Relaxed surfaces of B12Ti2Mg3Li (P6mm)

Miller indices refer to the conventional cell with roughly a = 3.0 Å, c = 20.6 Å. A slab's termination, or an adsorbate's site, needn't be the most stable one. Unless it was free, the lattice is the bulk crystal's, which may come from another functional.

A (0001) slab (12 B, 1 Li, 3 Mg and 2 Ti atoms), relaxed in r2SCAN with the first 9 atoms held:
18
Lattice="3.0342 0 0 -1.5171 2.6277 0 0 0 33.5545" pbc="T T F"
B 1.517 0.876 12.642
B 0 1.752 12.642
Mg 0 0 14.396
B 1.517 0.876 16.215
B 0 1.752 16.215
Ti 0 0 17.826
B 1.517 0.876 19.42
B 0 1.752 19.42
Ti 0 0 21.015
Li 0 0 7.734
B 1.517 0.876 9.098
B 0 1.752 9.098
Mg 0 0 10.869
B 1.517 0.876 22.617
B 0 1.752 22.617
Mg 0 0 24.479
B 1.517 0.876 26.183
B 0 1.752 26.183
